Relaxed point defects in Zn2SiO4 (Pbca)

Each is one defect in a periodic cell, named by the atoms that it adds and removes. Nearby atoms may have rearranged, and its site needn't be the most stable one. Unless it was free, the lattice is the bulk crystal's, which may come from another functional.

One interstitial O atom (O65Si16Zn32, charge -1, atomic moments summing to 0.9 μB), loosely relaxed in r2SCAN:
113
Lattice="-6.1082 0 -9.6774 -6.1082 0 9.6774 -6.1082 10.9045 0" pbc="T T T"
O -8.504 4.196 -9.399
Si -11.383 9.511 -8.521
Zn -9.509 7.094 -7.855
O -11.174 8.18 -7.569
O -9.748 5.234 -7.502
O -11.63 10.747 -7.473
O -7.13 2.743 -6.907
Zn -8.811 1.729 -6.65
Si -6.968 4.089 -5.967
Zn -10.139 4.682 -5.724
Zn -11.281 10.179 -5.643
O -8.291 4.36 -5.061
O -13.135 9.804 -5.068
O -5.696 3.958 -4.968
O -9.632 9.416 -4.987
O -5.196 1.034 -4.661
O -8.687 1.475 -4.668
O -10.121 6.513 -4.667
O -12.717 6.949 -4.635
Zn -7.037 0.68 -4.069
Zn -8.288 6.13 -4.084
Si -9.993 1.364 -3.698
Si -3.889 1.384 -3.747
Si -11.391 6.805 -3.697
O -4.032 2.837 -3.046
Zn -11.892 3.697 -3.032
Zn -5.761 3.709 -2.983
Zn -9.544 9.259 -2.995
O -10.182 2.715 -2.77
O -11.179 8.155 -2.757
O -9.766 0.127 -2.651
O -3.681 0.249 -2.574
O -11.619 5.586 -2.626
O -5.536 5.6 -2.558
O -6.765 0.132 -2.227
O -8.602 5.629 -2.218
O -14.232 8.153 -2.113
O -8.168 8.211 -2.077
O -7.148 2.703 -2.038
Zn -8.824 3.733 -1.777
Zn -12.561 9.16 -1.781
Zn -6.456 9.155 -1.786
Si -14.417 6.819 -1.151
Si -8.346 6.854 -1.158
Si -7.029 1.326 -1.132
Zn -10.152 0.629 -0.825
Zn -11.249 6.178 -0.826
Zn -3.973 0.843 -0.703
Zn -5.167 6.215 -0.736
O -3.882 2.814 -0.375
O -2.016 0.976 -0.157
O -8.359 1.058 -0.238
O -11.702 1.536 -0.199
O -13.078 6.615 -0.245
O -7.047 6.596 -0.226
O -15.706 6.994 -0.176
O -9.634 6.97 -0.162
O -5.814 1.349 -0.075
O -8.684 3.975 0.199
O -11.257 4.411 0.213
O -12.704 9.412 0.191
O -6.573 9.367 0.186
O -16.206 9.788 0.201
O -10.107 9.865 0.215
O -5.272 4.561 0.33
Zn -7.09 4.843 0.823
Zn -8.243 10.14 0.779
Zn -14.364 10.191 0.77
Zn -13.016 4.92 0.864
Si -3.876 3.971 1.008
Si -9.984 4.091 1.172
Si -11.397 9.56 1.158
Zn -11.896 1.731 1.771
Zn -9.528 7.165 1.82
Zn -5.757 1.747 1.85
O -10.206 2.734 2.081
O -11.195 8.195 2.08
O -4.101 2.761 2.174
O -9.76 5.287 2.266
O -11.641 10.749 2.256
O -14.7 10.717 2.607
O -8.581 10.743 2.614
O -12.759 5.342 2.703
O -6.78 5.334 2.672
O -8.141 8.182 2.75
O -7.165 2.744 2.776
O -14.263 8.156 2.795
Zn -8.823 1.706 3.005
Zn -12.549 7.235 3.119
Zn -6.449 7.197 3.077
Si -6.983 4.09 3.71
Si -14.446 9.521 3.699
Si -8.333 9.53 3.679
Zn -10.137 4.7 4.107
Zn -11.273 10.2 4.069
O -13.128 9.801 4.618
O -5.679 3.966 4.679
O -8.281 4.345 4.657
O -9.631 9.391 4.658
O -5.189 1.087 5.042
O -8.685 1.385 4.959
O -10.112 6.506 5.083
O -12.716 6.936 5.074
Zn -7.034 0.68 5.623
Zn -8.25 6.122 5.641
Si -11.405 6.793 6.032
Zn -9.503 9.145 6.626
O -11.189 8.158 6.935
O -6.641 0.138 7.449
O -8.559 5.585 7.48
O -7.159 2.681 7.597
Zn -8.852 3.697 7.919
Si -6.908 1.345 8.532

One interstitial O atom (O65Si16Zn32, charge +1, atomic moments summing to 0.9 μB), loosely relaxed in r2SCAN:
113
Lattice="-6.1082 0 -9.6774 -6.1082 0 9.6774 -6.1082 10.9045 0" pbc="T T T"
Si -11.361 9.569 -8.531
Zn -9.512 7.215 -7.89
O -11.202 8.212 -7.613
O -9.76 5.331 -7.469
O -11.623 10.785 -7.471
O -7.132 2.716 -6.783
Zn -8.847 1.738 -6.626
Si -6.959 4.092 -5.92
Zn -10.099 4.774 -5.632
Zn -11.268 10.245 -5.636
O -13.115 9.839 -5.059
O -8.273 4.389 -5.004
O -9.62 9.44 -5.035
O -5.653 3.997 -4.949
O -8.685 1.48 -4.655
O -12.7 6.978 -4.675
O -5.177 1.073 -4.584
O -10.093 6.565 -4.636
Zn -7.032 0.719 -4.042
Zn -8.25 6.168 -4.046
Si -9.988 1.368 -3.69
Si -3.869 1.377 -3.672
Si -11.392 6.866 -3.701
Zn -11.828 3.794 -3.089
Zn -9.482 9.171 -3.09
Zn -5.75 3.738 -2.988
O -10.198 2.723 -2.773
O -11.19 8.224 -2.787
O -4.068 2.717 -2.735
O -9.741 0.154 -2.617
O -3.566 0.161 -2.6
O -5.516 5.623 -2.584
O -11.643 5.661 -2.619
O -6.654 0.178 -2.204
O -8.596 5.622 -2.209
O -14.243 8.184 -2.065
O -7.132 2.735 -2.042
O -8.156 8.198 -2.042
Zn -8.827 3.731 -1.807
Zn -12.573 9.186 -1.811
Zn -6.458 9.17 -1.822
Si -6.921 1.386 -1.129
Si -14.445 6.832 -1.143
Si -8.353 6.83 -1.136
Zn -4.126 0.53 -0.82
Zn -10.01 0.672 -0.77
Zn -11.303 6.152 -0.77
Zn -5.205 6.187 -0.752
O -2.083 1.097 -0.361
O -8.201 1.077 -0.179
O -11.675 1.471 -0.248
O -5.615 1.5 -0.152
O -13.157 6.538 -0.191
O -7.058 6.557 -0.186
O -15.751 6.942 -0.176
O -9.655 6.952 -0.154
O -6.552 9.477 0.146
O -2.631 3.936 0.187
O -8.747 3.963 0.169
O -11.358 4.373 0.229
O -5.231 4.391 0.225
O -12.646 9.413 0.17
O -16.155 9.818 0.222
O -10.05 9.801 0.262
O -1.899 1.844 0.782
Zn -7.095 4.747 0.78
Zn -13.201 4.794 0.826
Zn -14.296 10.189 0.796
Zn -8.246 9.762 0.947
Si -10.048 4.065 1.149
Si -3.952 4.099 1.179
Si -11.382 9.515 1.186
Zn -5.783 1.718 1.832
Zn -11.949 1.751 1.776
Zn -9.541 7.112 1.839
O -10.242 2.702 2.05
O -4.145 2.782 2.142
O -11.186 8.172 2.112
O -9.785 5.254 2.248
O -11.621 10.741 2.235
O -6.744 5.319 2.608
O -14.666 10.771 2.608
O -8.589 10.753 2.614
O -12.835 5.29 2.658
O -14.233 8.205 2.737
O -8.131 8.255 2.674
O -7.166 2.742 2.762
Zn -8.861 1.743 3.019
Zn -6.446 7.194 3.034
Zn -12.579 7.172 3.076
Si -6.967 4.1 3.68
Si -14.427 9.551 3.668
Si -8.318 9.565 3.705
Zn -10.108 4.735 4.098
Zn -11.257 10.183 4.068
O -5.647 3.988 4.634
O -8.25 4.382 4.645
O -13.122 9.821 4.606
O -9.612 9.391 4.672
O -5.169 1.075 5.035
O -8.701 1.51 5.003
O -12.699 6.952 5.043
O -10.089 6.538 5.063
Zn -7.035 0.721 5.51
Zn -8.232 6.17 5.622
Si -11.387 6.822 6.005
Zn -9.509 9.172 6.646
O -11.189 8.185 6.918
O -6.704 0.152 7.367
O -8.565 5.618 7.46
O -7.092 2.769 7.559
Zn -8.811 3.751 7.847
Si -6.755 1.405 8.361

O in place of one Si atom (O65Si15Zn32, charge +2, atomic moments summing to 1.7 μB), loosely relaxed in r2SCAN:
112
Lattice="-6.1082 0 -9.6774 -6.1082 0 9.6774 -6.1082 10.9045 0" pbc="T T T"
Si -11.36 9.565 -8.509
Zn -9.518 7.171 -7.908
O -11.167 8.198 -7.604
O -9.764 5.303 -7.448
O -11.586 10.783 -7.439
O -7.154 2.791 -6.925
Zn -8.814 1.737 -6.645
Si -6.968 4.124 -5.982
Zn -10.103 4.785 -5.596
Zn -11.277 10.208 -5.609
O -5.668 3.974 -5.005
O -8.232 4.465 -5.017
O -9.624 9.41 -5.016
O -13.121 9.813 -5.048
O -8.684 1.516 -4.672
O -12.658 6.935 -4.682
O -5.18 1.098 -4.624
O -10.062 6.554 -4.604
Zn -7.047 0.683 -4.073
Zn -8.211 6.246 -4.046
Si -9.988 1.373 -3.7
Si -3.863 1.358 -3.7
Si -11.369 6.841 -3.68
Zn -5.776 3.594 -3.11
Zn -11.87 3.724 -3.034
Zn -9.541 9.189 -3.029
O -10.195 2.721 -2.774
O -4.045 2.749 -2.82
O -11.212 8.189 -2.754
O -5.527 5.671 -2.659
O -9.715 0.169 -2.622
O -3.624 0.167 -2.611
O -11.631 5.618 -2.617
O -8.481 5.596 -2.253
O -6.701 0.173 -2.234
O -14.275 8.153 -2.113
O -8.17 8.177 -2.061
O -7.124 2.753 -2.043
Zn -8.834 3.726 -1.812
Zn -12.595 9.192 -1.81
Zn -6.557 9.231 -1.697
Si -14.441 6.811 -1.168
Si -8.344 6.812 -1.16
Si -6.937 1.373 -1.145
Zn -10.088 0.712 -0.791
Zn -3.979 0.692 -0.775
Zn -11.331 6.159 -0.769
Zn -5.238 6.172 -0.632
O -8.238 1.092 -0.207
O -2.129 1.101 -0.202
O -11.732 1.504 -0.159
O -5.626 1.487 -0.181
O -13.171 6.548 -0.187
O -7.062 6.525 -0.191
O -15.773 6.935 -0.228
O -9.65 6.892 -0.197
O -8.746 3.963 0.169
O -2.611 3.973 0.194
O -5.214 4.368 0.221
O -12.671 9.414 0.16
O -6.58 9.433 0.227
O -16.179 9.834 0.211
O -10.058 9.822 0.207
O -11.343 4.381 0.252
Zn -7.082 4.683 0.791
Zn -13.185 4.753 0.806
Zn -14.323 10.199 0.756
Zn -8.227 10.236 0.807
Si -11.367 9.539 1.13
Si -10.024 4.128 1.161
Si -3.913 4.079 1.169
Zn -5.743 1.699 1.791
Zn -11.869 1.757 1.809
Zn -9.459 7.191 1.756
O -11.158 8.176 2.038
O -4.096 2.734 2.094
O -10.197 2.812 2.18
O -11.623 10.728 2.227
O -9.765 5.328 2.253
O -12.796 5.345 2.641
O -6.693 5.289 2.599
O -14.64 10.726 2.612
O -8.567 10.757 2.638
O -7.13 2.721 2.728
O -14.251 8.171 2.725
O -8.106 8.179 2.743
Zn -12.542 7.216 2.932
Zn -8.788 1.692 3.01
Zn -6.432 7.173 3.015
Si -6.917 4.063 3.652
Si -14.445 9.508 3.678
Si -8.303 9.521 3.68
Zn -10.075 4.377 3.939
Zn -11.237 10.179 4.049
O -8.249 4.339 4.583
O -9.607 9.343 4.647
O -13.113 9.735 4.616
O -5.646 3.964 4.664
O -12.864 7.312 4.903
O -5.181 1.044 5.047
O -8.667 1.451 4.993
O -10.223 6.304 5.292
Zn -7.02 0.684 5.627
Zn -8.044 5.973 5.657
O -10.62 6.487 6.536
Zn -9.494 9.205 6.614
O -11.356 8.54 6.761
O -6.696 0.174 7.467
O -8.506 5.556 7.463
O -7.129 2.723 7.602
Zn -8.815 3.678 7.931
Si -6.93 1.388 8.546

O in place of one Si atom (O65Si15Zn32, atomic moments summing to 1.7 μB), loosely relaxed in r2SCAN:
112
Lattice="-6.1082 0 -9.6774 -6.1082 0 9.6774 -6.1082 10.9045 0" pbc="T T T"
Si -11.415 9.567 -8.481
Zn -9.538 7.176 -7.918
O -11.193 8.207 -7.581
O -9.733 5.3 -7.439
O -11.624 10.782 -7.404
O -7.129 2.72 -6.885
Zn -8.844 1.758 -6.622
Si -6.88 4.082 -5.997
Zn -9.994 4.853 -5.565
Zn -11.319 10.196 -5.577
O -5.577 3.942 -5.022
O -8.134 4.427 -5.018
O -9.649 9.409 -5.024
O -13.168 9.826 -5.007
O -8.731 1.506 -4.657
O -12.578 6.934 -4.694
O -5.226 1.075 -4.598
O -9.92 6.527 -4.495
Zn -7.091 0.703 -4.027
Zn -7.866 6.03 -3.837
Si -10.027 1.357 -3.679
Si -3.906 1.354 -3.692
Si -11.295 6.801 -3.676
Zn -11.873 3.714 -3.078
Zn -9.513 9.161 -3.057
Zn -5.781 3.643 -3.019
O -4.089 2.709 -2.761
O -10.22 2.704 -2.746
O -11.168 8.147 -2.728
O -9.764 0.15 -2.609
O -3.641 0.146 -2.622
O -6.084 5.473 -2.593
O -11.679 5.595 -2.629
O -6.716 0.102 -2.213
O -7.207 2.631 -2.125
O -8.71 5.592 -2.126
O -14.241 8.126 -2.123
O -8.145 8.149 -2.104
Zn -8.842 3.682 -1.758
Zn -12.578 9.131 -1.811
Zn -6.55 9.243 -1.696
Si -6.988 1.317 -1.154
Si -14.462 6.789 -1.181
Zn -5.224 6.486 -1.123
Si -8.375 6.842 -1.12
Zn -10.144 0.681 -0.785
Zn -4.015 0.734 -0.803
Zn -11.255 6.149 -0.811
O -13.139 6.471 -0.281
O -8.284 1.046 -0.208
O -2.174 1.135 -0.202
O -11.778 1.507 -0.16
O -5.682 1.488 -0.193
O -7.035 6.588 -0.232
O -15.734 6.899 -0.183
O -9.659 7.004 -0.134
O -5.126 4.411 0.13
O -8.613 3.939 0.198
O -2.551 3.978 0.176
O -11.224 4.366 0.19
O -12.702 9.397 0.176
O -16.233 9.835 0.24
O -10.095 9.881 0.202
O -6.647 9.475 0.274
Zn -13.093 4.7 0.735
Zn -6.93 4.801 0.681
Zn -14.364 10.176 0.771
Zn -8.281 10.294 0.845
Si -9.929 4.088 1.142
Si -3.88 4.123 1.122
Si -11.39 9.571 1.132
Zn -11.855 1.749 1.815
Zn -5.75 1.757 1.773
Zn -9.488 7.191 1.827
O -4.07 2.744 2.028
O -11.159 8.222 2.047
O -10.16 2.751 2.099
O -9.704 5.299 2.213
O -11.654 10.769 2.218
O -12.748 5.261 2.569
O -6.672 5.298 2.562
O -14.672 10.713 2.612
O -8.643 10.743 2.689
O -7.11 2.719 2.792
Zn -12.541 7.156 2.839
O -14.243 8.134 2.783
O -8.149 8.169 2.841
Zn -8.778 1.695 3.02
Zn -6.448 7.174 3.018
Si -6.878 4.102 3.651
Si -14.444 9.501 3.69
Si -8.368 9.524 3.754
Zn -10.026 4.571 3.99
Zn -11.298 10.196 4.045
O -5.575 4.002 4.629
O -8.182 4.417 4.606
O -13.15 9.794 4.638
O -10.126 6.552 4.708
O -9.676 9.379 4.73
O -12.412 6.979 4.853
O -8.718 1.494 5.004
O -5.223 1.064 5.065
Zn -7.076 0.677 5.621
Zn -8.1 6.13 5.633
O -11.192 6.802 5.569
Zn -9.629 9.13 6.712
O -8.711 5.617 7.381
O -6.752 0.193 7.471
O -11.129 8.233 7.515
O -7.152 2.763 7.612
Zn -8.855 3.732 7.909
Si -6.976 1.411 8.54

O in place of one Si atom (O65Si15Zn32, charge -2), loosely relaxed in r2SCAN:
112
Lattice="-6.1082 0 -9.6774 -6.1082 0 9.6774 -6.1082 10.9045 0" pbc="T T T"
Si -11.419 9.56 -8.472
Zn -9.571 7.174 -7.922
O -11.24 8.194 -7.558
O -9.769 5.3 -7.435
O -11.654 10.784 -7.404
O -7.163 2.745 -6.949
Zn -8.822 1.717 -6.596
Si -6.945 4.068 -5.982
Zn -10.113 4.732 -5.609
Zn -11.125 10.188 -5.636
O -8.226 4.445 -5.056
O -13.048 9.791 -5.067
O -5.667 3.786 -5.019
O -9.596 9.265 -4.974
O -10.243 6.483 -4.657
O -5.128 1.033 -4.6
O -8.603 1.523 -4.624
O -12.82 6.907 -4.606
Zn -8.281 6.332 -4.167
Zn -6.984 0.629 -4.06
Si -9.92 1.41 -3.656
Si -11.485 6.79 -3.671
Si -3.848 1.343 -3.642
Zn -5.778 3.621 -3.045
Zn -11.882 3.716 -3.048
Zn -9.553 9.126 -3.042
O -10.145 2.795 -2.787
O -4.09 2.655 -2.67
O -5.265 5.476 -2.738
O -11.244 8.137 -2.747
O -3.617 0.11 -2.597
O -9.683 0.211 -2.58
O -11.646 5.583 -2.58
O -8.506 5.68 -2.331
O -6.687 0.147 -2.211
O -7.15 2.691 -2.027
O -14.221 8.132 -2.046
O -8.172 8.26 -2.016
Zn -8.772 3.8 -1.83
Zn -12.59 9.17 -1.767
Zn -6.528 9.341 -1.779
Zn -5.15 6.752 -1.196
Si -8.28 6.853 -1.198
Si -6.96 1.325 -1.103
Si -14.386 6.781 -1.122
Zn -3.981 0.696 -0.783
Zn -11.233 6.142 -0.774
Zn -10.071 0.63 -0.725
O -6.934 6.543 -0.34
O -2.136 1.126 -0.186
O -11.73 1.501 -0.151
O -5.635 1.454 -0.158
O -13.075 6.507 -0.181
O -15.694 6.84 -0.171
O -9.559 6.883 -0.181
O -8.228 1.015 -0.138
O -8.61 3.999 0.15
O -2.529 3.949 0.246
O -11.227 4.349 0.218
O -5.123 4.278 0.166
O -12.635 9.476 0.17
O -10.035 9.823 0.219
O -6.626 9.469 0.256
O -16.208 9.83 0.304
Zn -6.886 4.817 0.66
Zn -13.083 4.713 0.797
Zn -8.238 10.267 0.847
Zn -14.344 10.055 0.99
Si -9.905 4.079 1.135
Si -11.346 9.552 1.15
Si -3.877 4.087 1.158
Zn -5.742 1.724 1.803
Zn -11.824 1.76 1.824
Zn -9.497 7.167 1.801
O -11.172 8.168 2.035
O -10.112 2.733 2.085
O -4.065 2.739 2.123
O -9.701 5.283 2.217
O -11.535 10.751 2.245
O -14.249 8.363 2.293
O -12.703 5.276 2.644
O -6.687 5.283 2.576
O -8.585 10.731 2.696
O -7.134 2.698 2.769
O -8.145 8.156 2.808
O -14.745 10.646 2.806
Zn -12.666 7.196 2.878
Zn -8.765 1.601 3.071
Zn -6.458 7.152 3.105
Si -6.959 4.077 3.651
Si -8.288 9.505 3.748
Si -14.294 9.235 3.814
Zn -10.137 4.541 3.979
Zn -11.199 10.194 4.101
O -13.645 7.689 4.48
O -8.267 4.374 4.573
O -13.041 10.015 4.596
O -5.678 3.954 4.658
O -9.569 9.379 4.752
O -10.242 6.281 4.971
O -5.087 1.125 5.056
O -8.666 1.589 5.087
Zn -6.983 0.785 5.566
Zn -8.377 6.101 5.646
O -11.472 6.309 5.747
Zn -9.62 9.135 6.746
O -6.724 0.291 7.438
O -8.493 5.566 7.479
O -11.142 8.363 7.471
O -7.129 2.83 7.699
Zn -8.886 3.738 7.967
Si -6.939 1.445 8.562

O in place of one Si atom (O65Si15Zn32, charge -1, atomic moments summing to 0.9 μB), loosely relaxed in r2SCAN:
112
Lattice="-6.1082 0 -9.6774 -6.1082 0 9.6774 -6.1082 10.9045 0" pbc="T T T"
Si -11.426 9.57 -8.469
Zn -9.563 7.159 -7.903
O -11.207 8.209 -7.566
O -9.715 5.281 -7.414
O -11.626 10.788 -7.39
O -7.125 2.718 -6.871
Zn -8.835 1.751 -6.594
Si -6.856 4.078 -5.984
Zn -11.324 10.187 -5.574
Zn -9.959 4.913 -5.512
O -5.548 3.904 -5.028
O -8.093 4.461 -4.992
O -9.648 9.419 -5.035
O -13.168 9.829 -5.008
O -12.696 6.946 -4.675
O -5.225 1.063 -4.587
O -8.724 1.516 -4.639
O -10.051 6.593 -4.557
Zn -7.09 0.701 -4.011
Si -3.894 1.315 -3.689
Si -10.026 1.368 -3.666
Zn -7.554 5.887 -3.695
Si -11.386 6.813 -3.693
Zn -11.889 3.725 -3.095
Zn -9.544 9.095 -3.086
Zn -5.711 3.63 -2.966
O -10.225 2.726 -2.751
O -4.057 2.648 -2.726
O -11.234 8.152 -2.733
O -3.642 0.093 -2.637
O -9.757 0.167 -2.596
O -6 5.42 -2.557
O -11.723 5.6 -2.636
O -6.731 0.088 -2.203
O -8.745 5.627 -2.165
O -7.207 2.612 -2.132
O -14.281 8.127 -2.085
O -8.19 8.18 -2.063
Zn -8.819 3.709 -1.79
Zn -12.622 9.119 -1.791
Zn -6.574 9.262 -1.698
Zn -5.249 6.579 -1.198
Si -14.493 6.779 -1.164
Si -7 1.309 -1.15
Si -8.402 6.849 -1.119
Zn -10.161 0.668 -0.773
Zn -4.025 0.709 -0.833
Zn -11.28 6.14 -0.828
O -13.159 6.464 -0.269
O -8.294 1.044 -0.199
O -2.192 1.138 -0.212
O -5.687 1.457 -0.196
O -7.073 6.603 -0.217
O -15.763 6.864 -0.162
O -11.792 1.509 -0.15
O -9.695 6.984 -0.136
O -8.605 3.94 0.169
O -2.546 3.962 0.202
O -5.135 4.316 0.193
O -11.227 4.355 0.182
O -12.707 9.389 0.195
O -10.102 9.877 0.211
O -6.657 9.496 0.293
O -16.234 9.846 0.273
Zn -13.093 4.701 0.743
Zn -6.914 4.827 0.658
Zn -14.368 10.171 0.773
Zn -8.291 10.3 0.848
Si -9.918 4.076 1.114
Si -11.392 9.568 1.145
Si -3.871 4.095 1.159
Zn -11.852 1.751 1.823
Zn -5.727 1.76 1.76
Zn -9.492 7.17 1.829
O -10.143 2.733 2.067
O -4.044 2.714 2.061
O -11.158 8.217 2.057
O -9.687 5.273 2.194
O -11.651 10.766 2.229
O -12.728 5.254 2.576
O -6.681 5.299 2.565
O -14.658 10.713 2.613
O -8.642 10.748 2.696
O -7.09 2.71 2.787
Zn -12.546 7.152 2.849
O -14.248 8.127 2.782
O -8.156 8.181 2.823
Zn -8.759 1.696 3.01
Zn -6.464 7.171 3.039
Si -6.863 4.095 3.65
Si -14.441 9.497 3.688
Si -8.37 9.523 3.756
Zn -10.008 4.536 3.971
Zn -11.29 10.189 4.056
O -5.554 4.002 4.619
O -8.17 4.368 4.611
O -10.025 6.519 4.608
O -13.145 9.786 4.634
O -9.669 9.385 4.738
O -12.307 6.957 4.841
O -8.716 1.471 4.997
O -5.217 1.064 5.074
O -11.074 6.834 5.517
Zn -7.07 0.664 5.619
Zn -8.217 6.131 5.613
Zn -9.7 9.118 6.748
O -8.718 5.605 7.396
O -6.759 0.22 7.472
O -11.191 8.276 7.514
O -7.15 2.786 7.629
Zn -8.862 3.735 7.933
Si -6.987 1.427 8.545

O in place of one Si atom (O65Si15Zn32, charge +1, atomic moments summing to 0.8 μB), loosely relaxed in r2SCAN:
112
Lattice="-6.1082 0 -9.6774 -6.1082 0 9.6774 -6.1082 10.9045 0" pbc="T T T"
Si -11.407 9.564 -8.481
Zn -9.529 7.168 -7.863
O -11.185 8.204 -7.577
O -9.756 5.295 -7.427
O -11.593 10.784 -7.406
O -7.159 2.709 -6.898
Zn -8.863 1.728 -6.631
Si -6.936 4.081 -6.021
Zn -10.075 4.789 -5.581
Zn -11.294 10.19 -5.576
O -8.195 4.426 -5.05
O -5.632 3.964 -5.039
O -9.622 9.414 -5.013
O -13.151 9.819 -5.011
O -8.712 1.507 -4.661
O -12.615 6.941 -4.678
O -5.204 1.083 -4.611
O -9.982 6.536 -4.562
Zn -7.065 0.708 -4.048
Zn -8.094 6.11 -3.976
Si -10.012 1.375 -3.684
Si -3.887 1.359 -3.697
Si -11.319 6.828 -3.68
Zn -5.794 3.643 -3.07
Zn -11.879 3.725 -3.035
Zn -9.478 9.189 -3.046
O -10.212 2.728 -2.763
O -4.086 2.723 -2.79
O -11.147 8.175 -2.749
O -9.753 0.172 -2.604
O -3.633 0.161 -2.614
O -11.656 5.617 -2.627
O -5.872 5.483 -2.535
O -6.712 0.128 -2.219
O -8.606 5.595 -2.189
O -7.182 2.668 -2.111
O -14.209 8.153 -2.09
O -8.091 8.153 -2.131
Zn -8.829 3.703 -1.784
Zn -12.53 9.165 -1.8
Zn -6.535 9.264 -1.675
Si -6.979 1.341 -1.154
Si -14.432 6.817 -1.156
Si -8.308 6.831 -1.159
Zn -5.147 6.303 -0.93
Zn -10.143 0.712 -0.782
Zn -4.015 0.739 -0.796
Zn -11.244 6.167 -0.803
O -13.115 6.481 -0.257
O -8.28 1.065 -0.211
O -2.172 1.131 -0.194
O -5.676 1.502 -0.185
O -7.002 6.572 -0.226
O -9.611 6.985 -0.19
O -11.778 1.517 -0.147
O -15.699 6.936 -0.146
O -8.642 3.949 0.184
O -2.584 3.976 0.173
O -11.24 4.363 0.167
O -5.146 4.442 0.159
O -12.695 9.404 0.179
O -16.242 9.833 0.209
O -10.091 9.874 0.192
O -6.645 9.466 0.282
Zn -13.105 4.672 0.694
Zn -6.978 4.78 0.716
Zn -14.368 10.179 0.74
Zn -8.279 10.292 0.843
Si -9.955 4.1 1.131
Si -3.893 4.114 1.142
Si -11.38 9.569 1.134
Zn -11.863 1.748 1.825
Zn -5.774 1.737 1.783
Zn -9.456 7.203 1.765
O -4.098 2.744 2.048
O -11.146 8.206 2.033
O -10.175 2.785 2.132
O -9.743 5.322 2.2
O -11.63 10.758 2.23
O -12.788 5.247 2.54
O -6.692 5.293 2.581
O -14.647 10.691 2.597
O -8.648 10.72 2.694
O -7.144 2.721 2.778
Zn -12.546 7.13 2.757
O -14.231 8.11 2.819
O -8.145 8.151 2.836
Zn -8.794 1.662 3.009
Zn -6.444 7.171 3.022
Si -6.926 4.09 3.657
Si -14.418 9.497 3.697
Si -8.352 9.502 3.754
Zn -10.069 4.481 3.927
Zn -11.271 10.196 4.06
O -8.249 4.419 4.591
O -13.123 9.785 4.647
O -5.646 3.993 4.662
O -9.66 9.335 4.738
O -10.281 6.526 4.798
O -12.505 6.913 4.849
O -8.698 1.487 4.996
O -5.201 1.067 5.056
Zn -7.052 0.679 5.614
O -11.31 6.81 5.57
Zn -8.051 6.046 5.685
Zn -9.522 9.184 6.71
O -8.694 5.633 7.42
O -6.734 0.211 7.474
O -7.16 2.783 7.639
O -11.056 8.273 7.567
Zn -8.881 3.729 7.907
Si -6.976 1.421 8.551

Zn in place of one O atom (O63Si16Zn33, charge -2), loosely relaxed in r2SCAN:
112
Lattice="-6.1082 0 -9.6774 -6.1082 0 9.6774 -6.1082 10.9045 0" pbc="T T T"
Si -11.363 9.512 -8.514
Zn -9.474 7.232 -7.896
O -11.172 8.187 -7.551
O -11.635 10.734 -7.463
O -9.743 5.424 -7.315
O -7.129 2.724 -6.89
Zn -8.814 1.688 -6.682
Si -6.981 4.084 -5.96
Zn -11.302 10.165 -5.611
Zn -10.138 4.716 -5.536
O -8.292 4.379 -5.043
O -9.623 9.389 -5.002
O -13.155 9.833 -5.018
O -5.738 3.971 -4.944
O -5.186 1.008 -4.667
O -8.78 1.402 -4.743
O -10.103 6.535 -4.579
O -12.712 6.923 -4.594
Zn -8.23 6.16 -4.068
Zn -7.054 0.827 -4.01
Si -3.818 1.399 -3.853
Si -10.043 1.357 -3.716
Si -11.392 6.824 -3.635
O -3.839 2.959 -3.445
Zn -12.035 3.719 -3.012
Zn -9.55 9.308 -2.976
Zn -5.7 3.617 -2.908
O -10.349 2.703 -2.81
O -9.776 0.125 -2.656
O -11.187 8.194 -2.733
O -3.576 0.326 -2.612
O -7.659 2.483 -2.551
O -11.636 5.605 -2.566
O -5.596 5.621 -2.588
O -6.663 0.193 -2.156
O -8.638 5.651 -2.227
O -14.244 8.122 -2.081
O -8.169 8.215 -2.033
Zn -8.946 3.76 -1.88
Zn -12.594 9.214 -1.804
Zn -6.439 9.153 -1.799
Si -7.113 1.541 -1.277
Si -14.435 6.761 -1.151
Si -8.346 6.837 -1.14
Zn -10.11 0.64 -0.821
Zn -5.173 6.13 -0.782
Zn -5.248 2.736 -0.669
Zn -11.275 6.174 -0.741
Zn -3.847 0.907 -0.631
O -8.311 1.064 -0.238
O -11.659 1.536 -0.182
O -13.13 6.545 -0.197
O -7.037 6.509 -0.224
O -15.739 6.919 -0.173
O -9.618 6.94 -0.121
O -1.942 0.982 -0.048
O -8.736 3.984 0.139
O -6.539 9.332 0.178
O -12.66 9.377 0.173
O -16.173 9.775 0.219
O -10.059 9.827 0.166
O -11.299 4.391 0.252
O -2.564 4.018 0.356
O -5.17 4.458 0.436
Zn -14.294 10.218 0.73
Zn -13.122 4.775 0.816
Zn -7.117 4.766 0.822
Zn -8.209 10.091 0.785
Si -11.343 9.518 1.123
Si -9.999 4.073 1.176
Si -3.826 4.169 1.354
Zn -5.597 1.664 1.489
Zn -11.869 1.718 1.802
Zn -9.49 7.113 1.882
O -10.166 2.7 2.072
O -11.155 8.162 2.057
O -11.606 10.726 2.197
O -4.08 2.88 2.337
O -9.749 5.238 2.298
O -6.683 5.319 2.628
O -14.677 10.682 2.565
O -8.574 10.701 2.603
O -7.055 2.74 2.659
O -12.809 5.301 2.654
O -14.218 8.157 2.783
O -8.102 8.158 2.785
Zn -8.69 1.692 2.901
Zn -12.531 7.182 3.059
Zn -6.416 7.173 3.122
Si -6.915 4.049 3.642
Si -14.43 9.518 3.691
Si -8.324 9.519 3.704
Zn -11.274 10.215 4.032
Zn -10.109 4.546 4.186
O -8.217 4.322 4.566
O -9.648 9.354 4.64
O -13.113 9.765 4.613
O -5.683 3.957 4.704
O -8.634 1.261 4.829
O -5.24 1.036 5.039
O -12.68 6.945 5.021
O -10.078 6.444 5.092
Zn -7.042 0.623 5.648
Zn -8.231 6.005 5.672
Si -11.385 6.785 6
Zn -9.489 9.144 6.608
O -11.178 8.159 6.905
O -6.654 0.151 7.49
O -8.573 5.5 7.519
O -7.231 2.714 7.706
Zn -9.113 3.523 8.013
Si -6.889 1.364 8.576
